Relaxed structures: Fm-3m Pd(100) on Fm-3m NaCl(100)

2 cells of Pd(100) on 1 of NaCl(100), with [010] along [011]; the film is strained by +0.7% and +0.7% in the plane and −1.1% along its normal. The learned potential PET-MAD placed the film on the substrate, for up to three pairs of terminations. DFT then relaxed up to 6 Å on each side of the interface, with the rest of the substrate held and the rest of the film rigid, and the same atoms of each slab alone.

The interface (Cl7Na7Pd12), relaxed in r2SCAN+rVV10:
26
Lattice="3.9255 0 0 0 3.9255 0 0 0 43.2" pbc="T T F"
Cl 1.966 1.96 7.115
Na 0.003 3.925 7.221
Na 1.974 1.968 9.929
Cl 0.003 3.925 9.96
Na 0 0 12.727
Cl 1.963 1.963 12.727
Cl 0 0 15.503
Na 1.963 1.963 15.503
Na 0 0 18.279
Cl 1.963 1.963 18.279
Cl 3.909 0.013 21.07
Na 1.948 1.975 21.071
Na 0 0.008 23.842
Cl 1.934 1.985 23.883
Pd 1.526 2.22 26.4
Pd 3.49 0.256 26.62
Pd 1.537 0.243 28.449
Pd 3.512 2.213 28.447
Pd 3.508 0.246 30.339
Pd 1.547 2.207 30.372
Pd 1.546 0.245 32.267
Pd 3.509 2.208 32.267
Pd 3.509 0.244 34.175
Pd 1.546 2.207 34.175
Pd 1.546 0.244 36.071
Pd 3.508 2.207 36.071

The strained slab of Fm-3m Pd(100) alone (Pd12), relaxed in r2SCAN+rVV10:
12
Lattice="3.9255 0 0 0 3.9255 0 0 0 23.04" pbc="T T F"
Pd 3.493 0.251 6.761
Pd 1.531 2.213 6.761
Pd 1.53 0.25 8.669
Pd 3.493 2.213 8.669
Pd 3.492 0.25 10.572
Pd 1.53 2.213 10.573
Pd 1.53 0.25 12.474
Pd 3.492 2.212 12.474
Pd 3.492 0.249 14.382
Pd 1.529 2.212 14.382
Pd 1.529 0.249 16.278
Pd 3.492 2.211 16.278
